Relaxed surfaces of Ir4SiTe7 (R3)

Miller indices refer to the conventional cell with roughly a = 9.0 Å, c = 11.1 Å. A slab's termination, or an adsorbate's site, needn't be the most stable one. Unless it was free, the lattice is the bulk crystal's, which may come from another functional.

A (10-11) slab (8 Ir, 2 Si and 14 Te atoms), relaxed in r2SCAN with the first 12 atoms held:
24
Lattice="6.4038 0 0 -0.0462 6.4036 0 0 0 25.5878" pbc="T T F"
Te 0.753 0.931 10.376
Si 3.917 2.469 10.416
Ir 3.161 0.216 11.167
Ir 6.164 3.226 11.183
Te 2.336 4.039 11.975
Te 5.419 5.628 12.024
Te 2.297 0.955 13.563
Te 5.432 2.451 13.591
Ir 6.318 0.085 14.407
Ir 3.13 3.265 14.561
Te 0.723 4.112 15.284
Te 3.899 5.679 15.282
Te 2.157 0.896 7.11
Te 5.276 2.274 7.17
Ir 6.277 0.067 8.136
Ir 3.082 3.123 8.305
Te 0.598 4.028 8.721
Te 3.835 5.625 8.771
Te 0.585 0.941 16.947
Si 3.785 2.493 16.855
Ir 3.053 0.197 17.424
Ir 6.03 3.319 17.418
Te 2.156 4.047 18.4
Te 5.166 5.547 18.464

A (10-11) slab (8 Ir, 2 Si and 14 Te atoms), relaxed in r2SCAN with the first 12 atoms held:
24
Lattice="6.4038 0 0 -0.0462 6.4036 0 0 0 25.6313" pbc="T T F"
Te 2.343 0.91 10.348
Te 5.478 2.406 10.376
Ir 6.365 0.039 11.191
Ir 3.176 3.219 11.346
Te 0.769 4.066 12.068
Te 3.945 5.633 12.066
Te 0.753 0.931 13.563
Si 3.917 2.469 13.604
Ir 3.161 0.216 14.355
Ir 6.164 3.226 14.37
Te 2.336 4.039 15.163
Te 5.419 5.628 15.212
Te 0.939 1.005 7.002
Si 4.191 2.283 7.665
Ir 6.296 3.166 8.049
Ir 3.224 0.246 8.053
Te 2.385 4.075 8.428
Te 5.574 5.659 8.557
Te 2.386 0.916 16.911
Te 5.547 2.464 16.906
Ir 6.379 0.013 17.476
Ir 3.146 3.371 17.525
Te 0.856 4.19 18.507
Te 4.053 5.621 18.541

A (11-20) slab (12 Ir, 3 Si and 21 Te atoms), relaxed in r2SCAN with the first 14 atoms held:
36
Lattice="6.4038 0 0 0.0924 9.0885 0 0 0 27.7279" pbc="T T F"
Te 0.893 2.245 11.544
Te 4.06 4.558 11.672
Ir 3.227 6.9 12.591
Te 0.926 5.639 12.706
Te 5.635 8.01 12.675
Ir 3.196 2.345 12.851
Te 2.366 0.033 13.78
Te 5.605 2.295 13.917
Si 2.441 3.415 14.972
Ir 0.193 4.492 14.961
Te 4.022 5.627 14.972
Ir 6.489 9.079 14.972
Te 0.939 6.789 16.056
Te 4.014 0.014 16.184
Te 3.702 9.063 7.138
Te 0.821 1.068 8.149
Te 5.529 3.397 8.192
Ir 3.169 2.273 8.432
Ir 3.306 7.007 8.621
Te 2.365 4.642 9.194
Te 5.827 6.819 9.156
Te 3.997 1.043 10.516
Ir 6.44 4.537 10.498
Si 2.489 7.975 10.545
Ir 0.265 9.016 10.476
Ir 3.184 2.364 17.078
Te 0.843 1.203 17.156
Te 5.578 3.501 17.156
Ir 3.237 6.889 17.336
Te 2.579 4.578 18.589
Te 5.611 6.768 18.642
Si 2.28 8.298 18.937
Ir 0.037 0.014 19.251
Ir 0.13 4.396 19.278
Te 3.895 1.065 19.578
Te 0.412 2.292 20.647

A (02-21) slab (12 Ir, 3 Si and 21 Te atoms), relaxed in r2SCAN with the first 15 atoms held:
36
Lattice="9.0236 0 0 -4.5118 7.89 0 0 0 25.3321" pbc="T T F"
Te 4.512 3.874 10.796
Te -1.055 5.903 10.848
Te 7.832 1.953 10.864
Te 2.215 6.565 11.815
Ir 4.501 0.09 12.073
Ir 4.512 7.879 12.196
Ir -2.121 3.964 12.277
Ir 2.131 3.958 12.294
Te 2.246 1.35 12.589
Te 5.596 2.023 13.521
Si 0 3.962 13.586
Te -3.3 5.945 13.588
Te 7.969 0.668 14.537
Te 0 6.529 14.484
Te 3.321 4.608 14.552
Te 3.155 3.486 7.232
Te -0.244 7.786 7.404
Te 6.765 3.931 7.864
Ir 4.548 5.254 8.618
Ir 0.08 5.285 8.655
Ir 6.412 1.24 8.778
Ir 2.545 1.369 8.756
Te 2.325 6.561 8.922
Te -3.338 7.268 9.801
Te 1.119 3.251 9.875
Si 4.496 1.317 10.039
Te 2.29 1.379 15.591
Ir -0.014 2.76 15.735
Ir 4.607 2.643 15.802
Ir 2.351 6.599 15.884
Ir -2.43 6.68 15.852
Te -2.281 4.109 16.556
Si 4.489 6.999 16.756
Te 5.686 0.683 17.336
Te 1.393 4.494 17.274
Te -0.584 1.364 18.046

A (12-32) slab (16 Ir, 4 Si and 28 Te atoms), relaxed in r2SCAN with the first 22 atoms held:
48
Lattice="9.0889 0 0 0.0651 11.0648 0 0 0 24.6263" pbc="T T F"
Si 3.439 1.392 10.392
Te 5.713 9.72 10.449
Te 0.057 0.398 11.048
Te 0.055 3.311 11.002
Te 6.896 6.049 10.981
Ir 4.6 7.381 11.035
Te 2.319 8.773 11.123
Ir 9.103 7.462 11.167
Te 5.668 2.294 11.663
Te 3.522 5.02 11.676
Ir 2.378 0.107 12.244
Ir 6.998 10.951 12.382
Si 8.049 8.778 13.003
Te 1.169 6.04 13.06
Te 2.352 2.37 13.592
Ir 0.055 3.702 13.646
Te 4.664 10.697 13.613
Te 6.864 5.094 13.734
Te 4.666 7.783 13.659
Ir 4.559 3.782 13.778
Te 8.067 1.341 14.288
Te 1.188 9.68 14.274
Ir 7.024 7.12 7.564
Te 1.996 1.823 7.78
Si 7.833 5.16 8.149
Te 6.903 1.426 8.189
Te 4.644 6.914 8.323
Te 2.423 9.749 8.345
Te 4.606 4.053 8.362
Ir 0.135 0.019 8.582
Ir 4.388 0.218 8.726
Te 1.163 5.899 8.9
Te 8.119 8.822 9.054
Ir 6.905 3.719 9.685
Ir 2.462 3.53 9.794
Ir 7.014 7.461 14.862
Ir 2.418 7.328 14.961
Si 3.622 5.358 15.489
Te 5.356 2.294 15.984
Ir 2.889 3.229 15.962
Ir 0.151 11.052 16.099
Ir 4.662 10.798 16.166
Te 0.402 3.985 16.277
Te 0.174 6.894 16.314
Te 7.042 9.713 16.389
Te 5.572 6.438 16.973
Te 3.604 8.554 17.021
Te 2.334 0.874 17.089
